Relaxed structures from a DFT study of Be on C's site in SiC (P63mc); 4H polytype, quasi-cubic (k) C site, Be relaxed off the site, like an interstitial beside a vacancy

They can include metastable forms, forms that only their symmetry keeps from distorting, and reference structures, such as a clean host or a free molecule. Many lattices were held, and may come from another functional.

A supercell with the defect (1 Be, 35 C and 36 Si atoms, charge +4), relaxed in r2SCAN:
72
Lattice="9.228 0 0 4.614 7.9917 0 0 0 10.0714" pbc="T T T"
Si 4.622 2.669 0.001
Be 1.533 0.887 1.263
C 3.032 0.035 1.863
C 6.145 0.012 1.877
C 1.548 2.609 1.861
C 4.63 2.673 1.889
C 7.678 2.652 1.878
C 3.082 5.316 1.878
C 6.135 5.322 1.877
C 9.218 5.322 1.882
Si 6.147 1.782 2.546
Si 4.616 4.432 2.546
Si 7.691 4.441 2.541
Si 10.744 4.441 2.538
Si 9.22 7.084 2.539
Si 3.161 1.825 2.603
Si 9.179 1.921 2.62
Si 6.255 6.988 2.621
Si 12.108 6.991 2.606
C 3.082 1.779 4.444
C 6.149 1.777 4.42
C 9.226 1.771 4.437
C 4.614 4.437 4.42
C 7.686 4.437 4.415
C 10.762 4.427 4.409
C 6.147 7.103 4.437
C 9.216 7.106 4.41
C 12.3 7.101 4.419
Si 6.131 0.017 5.049
Si 3.08 5.301 5.048
Si 9.221 5.323 5.043
Si 13.836 7.988 5.05
Si 3.085 0.008 5.062
Si 1.55 2.667 5.063
Si 4.626 2.67 5.064
Si 7.665 2.672 5.058
Si 6.146 5.302 5.059
C 4.618 2.666 6.936
C 7.687 2.668 6.93
C 10.765 2.664 6.947
C 6.153 5.323 6.932
C 9.229 5.328 6.917
C 12.298 5.327 6.922
C 7.69 7.99 6.946
C 10.762 7.987 6.923
C 13.839 7.99 6.941
Si 1.546 0.892 7.513
Si 4.622 0.896 7.546
Si 7.669 0.899 7.519
Si 3.088 3.555 7.546
Si 9.218 3.562 7.54
Si 4.612 6.192 7.519
Si 7.694 6.202 7.54
Si 10.76 6.213 7.545
Si 6.15 3.55 7.561
C 4.632 0.897 9.444
C 7.67 0.901 9.449
C 3.093 3.564 9.443
C 9.214 3.563 9.437
C 4.615 6.192 9.449
C 7.692 6.198 9.438
C 10.764 6.215 9.444
C 1.548 0.893 9.514
C 6.153 3.552 9.456
Si 13.795 7.965 9.775
Si 10.765 2.763 9.99
Si 7.776 7.941 9.991
Si 7.688 2.679 10.06
Si 6.163 5.318 10.059
Si 9.231 5.33 10.058
Si 12.288 5.331 10.055
Si 10.761 7.977 10.054

A supercell with the defect (1 Be, 127 C and 128 Si atoms, charge +4), relaxed in r2SCAN:
256
Lattice="12.304 0 0 6.152 10.6556 0 0 0 20.1428" pbc="T T T"
Be 1.523 0.878 1.265
C 3.035 0.036 1.857
C 6.142 0.011 1.878
C 9.229 0.013 1.875
C 1.547 2.609 1.857
C 4.632 2.674 1.883
C 7.693 2.666 1.886
C 10.754 2.657 1.876
C 3.079 5.313 1.879
C 6.155 5.33 1.886
C 9.224 5.326 1.883
C 12.301 5.317 1.881
C 4.625 7.986 1.876
C 7.678 7.984 1.876
C 10.756 7.994 1.881
C 13.838 7.989 1.884
Si 6.168 1.785 2.534
Si 9.21 1.786 2.541
Si 4.629 4.45 2.534
Si 7.69 4.44 2.53
Si 10.756 4.462 2.533
Si 13.839 4.472 2.535
Si 6.151 7.084 2.541
Si 9.242 7.084 2.533
Si 12.303 7.103 2.529
Si 15.352 7.086 2.537
Si 10.792 9.749 2.536
Si 13.813 9.751 2.537
Si 3.164 1.828 2.595
Si 12.257 1.933 2.617
Si 7.803 9.649 2.616
Si 16.716 9.651 2.607
C 3.085 1.782 4.435
C 6.154 1.779 4.416
C 9.226 1.779 4.418
C 12.304 1.773 4.429
C 4.617 4.441 4.416
C 7.691 4.441 4.415
C 10.765 4.439 4.412
C 13.842 4.432 4.406
C 6.153 7.102 4.418
C 9.226 7.104 4.412
C 12.303 7.104 4.412
C 15.378 7.101 4.414
C 7.687 9.769 4.429
C 10.759 9.772 4.406
C 13.839 9.768 4.414
C 16.914 9.766 4.416
Si 3.093 0.008 5.071
Si 6.151 0.007 5.054
Si 9.203 0.016 5.065
Si 1.553 2.675 5.071
Si 4.634 2.676 5.069
Si 7.685 2.671 5.057
Si 10.739 2.677 5.07
Si 3.081 5.324 5.054
Si 6.155 5.32 5.057
Si 9.223 5.325 5.055
Si 12.299 5.329 5.053
Si 4.615 7.962 5.065
Si 7.688 7.962 5.07
Si 10.765 7.987 5.053
Si 13.837 7.989 5.057
Si 18.449 10.651 5.065
C 3.073 -0.001 6.931
C 1.536 2.662 6.931
C 4.615 2.664 6.935
C 7.689 2.664 6.929
C 10.765 2.663 6.931
C 6.151 5.327 6.929
C 9.227 5.327 6.927
C 12.304 5.326 6.925
C 15.377 5.326 6.926
C 7.689 7.992 6.931
C 10.765 7.992 6.925
C 13.84 7.99 6.927
C 16.916 7.991 6.929
C 12.301 10.654 6.926
C 15.379 10.654 6.929
C 18.452 10.653 6.922
Si 1.536 0.886 7.571
Si 4.616 0.888 7.572
Si 7.684 0.889 7.569
Si 10.76 0.888 7.571
Si 3.077 3.553 7.572
Si 6.153 3.552 7.573
Si 9.222 3.553 7.571
Si 12.301 3.555 7.57
Si 4.612 6.21 7.569
Si 7.688 6.21 7.571
Si 10.764 6.215 7.566
Si 13.839 6.214 7.567
Si 6.149 8.874 7.571
Si 9.229 8.875 7.57
Si 12.302 8.878 7.567
Si 15.374 8.876 7.568
C 1.534 0.885 9.451
C 4.61 0.885 9.453
C 7.687 0.885 9.451
C 10.763 0.885 9.451
C 3.072 3.549 9.453
C 6.149 3.55 9.454
C 9.226 3.55 9.453
C 12.301 3.55 9.452
C 4.61 6.213 9.451
C 7.687 6.214 9.453
C 10.764 6.214 9.45
C 13.839 6.213 9.45
C 6.149 8.878 9.451
C 9.225 8.877 9.452
C 12.301 8.877 9.45
C 15.377 8.877 9.45
Si 4.612 2.663 10.078
Si 7.688 2.663 10.078
Si 10.764 2.663 10.077
Si 13.84 2.663 10.078
Si 6.15 5.326 10.078
Si 9.227 5.327 10.077
Si 12.302 5.327 10.077
Si 15.377 5.327 10.077
Si 7.689 7.99 10.077
Si 10.765 7.99 10.077
Si 13.839 7.99 10.076
Si 16.915 7.99 10.077
Si 9.226 10.654 10.077
Si 12.302 10.653 10.077
Si 15.377 10.653 10.077
Si 18.453 10.654 10.078
C 0 0 11.963
C 3.075 0 11.963
C 6.151 0 11.962
C 9.228 0 11.962
C 1.537 2.663 11.963
C 4.613 2.663 11.963
C 7.69 2.664 11.961
C 10.766 2.663 11.962
C 3.075 5.327 11.962
C 6.151 5.328 11.961
C 9.227 5.327 11.961
C 12.304 5.327 11.961
C 4.614 7.992 11.962
C 7.689 7.992 11.962
C 10.766 7.992 11.961
C 13.842 7.991 11.96
Si 3.077 1.777 12.585
Si 6.153 1.776 12.586
Si 9.227 1.777 12.584
Si 12.304 1.777 12.584
Si 4.615 4.441 12.585
Si 7.691 4.44 12.586
Si 10.766 4.441 12.584
Si 13.842 4.441 12.585
Si 6.152 7.103 12.584
Si 9.229 7.103 12.584
Si 12.305 7.105 12.584
Si 15.38 7.104 12.584
Si 7.691 9.768 12.584
Si 10.767 9.768 12.585
Si 13.842 9.767 12.584
Si 16.918 9.768 12.584
C 3.079 1.778 14.487
C 6.155 1.778 14.483
C 9.23 1.778 14.483
C 12.306 1.778 14.488
C 4.617 4.443 14.483
C 7.692 4.442 14.483
C 10.768 4.443 14.482
C 13.844 4.442 14.486
C 6.154 7.105 14.483
C 9.232 7.105 14.482
C 12.307 7.106 14.481
C 15.381 7.106 14.482
C 7.693 9.769 14.488
C 10.768 9.77 14.486
C 13.844 9.769 14.482
C 16.921 9.77 14.487
Si 0.002 0.001 15.081
Si 3.079 0.002 15.087
Si 6.156 0.002 15.092
Si 9.226 0.002 15.088
Si 1.541 2.667 15.087
Si 4.619 2.667 15.09
Si 7.691 2.667 15.095
Si 10.763 2.669 15.086
Si 3.079 5.331 15.092
Si 6.154 5.327 15.095
Si 9.228 5.328 15.094
Si 12.305 5.332 15.091
Si 4.614 7.989 15.088
Si 7.693 7.987 15.086
Si 10.769 7.991 15.091
Si 13.843 7.993 15.093
C 0.002 0.001 17.014
C 3.08 -0.001 17.007
C 6.156 0 16.991
C 9.225 -0.001 16.991
C 1.54 2.668 17.007
C 4.619 2.667 16.991
C 7.691 2.665 16.994
C 10.764 2.671 16.99
C 3.077 5.332 16.991
C 6.154 5.328 16.994
C 9.229 5.329 16.993
C 12.305 5.333 16.989
C 4.612 7.989 16.991
C 7.694 7.986 16.99
C 10.771 7.991 16.989
C 13.843 7.993 16.991
Si 1.55 0.895 17.556
Si 4.63 0.895 17.597
Si 7.687 0.892 17.609
Si 10.744 0.901 17.572
Si 3.091 3.562 17.597
Si 6.156 3.554 17.613
Si 9.221 3.557 17.611
Si 12.294 3.566 17.595
Si 4.616 6.211 17.609
Si 7.691 6.207 17.611
Si 10.765 6.215 17.609
Si 13.842 6.218 17.609
Si 6.152 8.854 17.572
Si 9.235 8.864 17.595
Si 12.306 8.879 17.609
Si 15.375 8.877 17.606
C 4.632 0.896 19.507
C 7.692 0.89 19.516
C 10.744 0.902 19.517
C 3.092 3.562 19.507
C 6.154 3.552 19.518
C 9.226 3.552 19.518
C 12.289 3.566 19.505
C 4.617 6.216 19.516
C 7.689 6.214 19.518
C 10.763 6.213 19.514
C 13.842 6.215 19.515
C 6.153 8.852 19.517
C 9.232 8.858 19.505
C 12.304 8.879 19.515
C 15.378 8.878 19.514
C 1.547 0.893 19.583
Si 18.41 10.628 19.832
Si 4.627 2.671 20.134
Si 7.69 2.666 20.138
Si 10.758 2.684 20.127
Si 13.842 2.767 20.057
Si 6.154 5.327 20.138
Si 9.228 5.328 20.135
Si 12.3 5.347 20.13
Si 15.384 5.343 20.127
Si 7.704 7.974 20.127
Si 10.781 7.978 20.13
Si 13.838 7.989 20.131
Si 16.896 7.979 20.123
Si 9.317 10.604 20.057
Si 15.359 10.643 20.122
Si 12.319 10.651 20.127

A supercell with the defect (1 Be, 35 C and 36 Si atoms, charge +4), relaxed in HSE06 with r2SCAN's correction to the forces for the k-mesh:
72
Lattice="9.2062 0 0 4.6031 7.9728 0 0 0 10.0483" pbc="T T T"
Be 1.536 0.888 1.256
C 3.024 0.035 1.857
C 6.133 0.012 1.871
C 1.544 2.601 1.855
C 7.661 2.644 1.872
C 4.619 2.666 1.883
C 3.076 5.304 1.872
C 6.12 5.311 1.871
C 9.197 5.309 1.875
Si 6.136 1.78 2.539
Si 4.608 4.424 2.538
Si 7.676 4.433 2.532
Si 10.722 4.43 2.529
Si 9.2 7.071 2.529
Si 3.157 1.823 2.596
Si 9.162 1.914 2.613
Si 6.24 6.977 2.613
Si 12.079 6.974 2.601
C 3.08 1.781 4.433
C 6.142 1.779 4.408
C 9.211 1.772 4.427
C 4.609 4.433 4.408
C 7.674 4.434 4.402
C 10.743 4.423 4.396
C 6.138 7.094 4.427
C 9.2 7.096 4.396
C 12.278 7.091 4.408
Si 3.081 0.011 5.05
Si 6.12 0.02 5.035
Si 9.203 0 5.04
Si 7.651 2.67 5.044
Si 3.075 5.292 5.034
Si 6.136 5.294 5.044
Si 9.203 5.315 5.028
Si 1.549 2.664 5.051
Si 4.618 2.668 5.05
C 1.534 2.659 6.931
C 4.608 2.66 6.919
C 7.67 2.662 6.912
C 6.141 5.311 6.914
C 9.208 5.316 6.899
C 12.269 5.314 6.904
C 4.601 7.971 6.93
C 7.673 7.972 6.93
C 10.737 7.968 6.905
Si 1.542 0.889 7.496
Si 4.61 0.892 7.528
Si 7.646 0.896 7.5
Si 3.079 3.545 7.527
Si 6.134 3.54 7.543
Si 9.195 3.552 7.521
Si 4.599 6.172 7.5
Si 7.674 6.185 7.521
Si 10.733 6.196 7.526
C 4.615 0.891 9.421
C 7.645 0.895 9.425
C 6.133 3.539 9.433
C 9.186 3.55 9.414
C 3.081 3.55 9.42
C 4.598 6.171 9.425
C 7.668 6.178 9.414
C 10.733 6.195 9.42
C 1.538 0.886 9.492
Si 13.76 7.944 9.73
Si 4.609 2.661 10.047
Si 7.667 2.671 10.035
Si 10.737 2.755 9.965
Si 6.146 5.304 10.035
Si 9.206 5.315 10.033
Si 12.256 5.317 10.03
Si 7.755 7.92 9.966
Si 10.733 7.956 10.029

A supercell with the defect (1 Be, 35 C and 36 Si atoms, charge +4), relaxed in PBEsol with r2SCAN's correction to the forces for the k-mesh:
72
Lattice="9.2371 0 0 4.6185 7.9995 0 0 0 10.0796" pbc="T T T"
Be 1.541 0.892 1.257
C 3.035 0.034 1.862
C 6.151 0.013 1.875
C 1.55 2.61 1.859
C 4.635 2.675 1.887
C 7.683 2.655 1.876
C 3.086 5.32 1.877
C 6.14 5.325 1.874
C 9.227 5.327 1.881
Si 6.155 1.785 2.546
Si 4.623 4.438 2.546
Si 7.702 4.448 2.54
Si 10.758 4.446 2.537
Si 9.232 7.094 2.538
Si 3.167 1.829 2.605
Si 9.189 1.919 2.62
Si 6.258 6.998 2.62
Si 12.134 7.006 2.602
C 3.091 1.787 4.449
C 6.162 1.786 4.421
C 9.242 1.778 4.442
C 4.625 4.447 4.421
C 7.701 4.449 4.416
C 10.78 4.438 4.411
C 6.159 7.118 4.442
C 9.232 7.12 4.411
C 12.321 7.116 4.422
Si 6.142 0.021 5.05
Si 3.086 5.311 5.048
Si 9.234 5.333 5.043
Si 3.091 0.012 5.066
Si 9.234 0 5.059
Si 1.555 2.673 5.067
Si 4.634 2.677 5.066
Si 7.677 2.679 5.059
Si 6.156 5.311 5.06
C 4.623 2.669 6.94
C 7.696 2.67 6.934
C 6.161 5.329 6.936
C 9.24 5.334 6.92
C 12.311 5.332 6.925
C 10.774 7.995 6.927
C 1.539 2.667 6.954
C 4.617 7.998 6.951
C 7.698 7.998 6.952
Si 1.545 0.89 7.524
Si 4.626 0.895 7.55
Si 7.675 0.898 7.526
Si 3.089 3.557 7.549
Si 9.225 3.564 7.544
Si 4.615 6.196 7.526
Si 7.7 6.206 7.544
Si 10.77 6.217 7.549
Si 6.154 3.552 7.565
C 4.63 0.894 9.448
C 3.092 3.562 9.448
C 9.214 3.562 9.442
C 7.693 6.196 9.442
C 10.768 6.216 9.449
C 1.544 0.89 9.52
C 7.669 0.9 9.456
C 6.152 3.55 9.46
C 4.613 6.19 9.456
Si 13.804 7.97 9.788
Si 10.772 2.766 9.994
Si 7.781 7.945 9.996
Si 4.623 2.669 10.077
Si 7.691 2.68 10.066
Si 6.166 5.32 10.065
Si 9.237 5.333 10.065
Si 12.296 5.334 10.062
Si 10.767 7.983 10.061
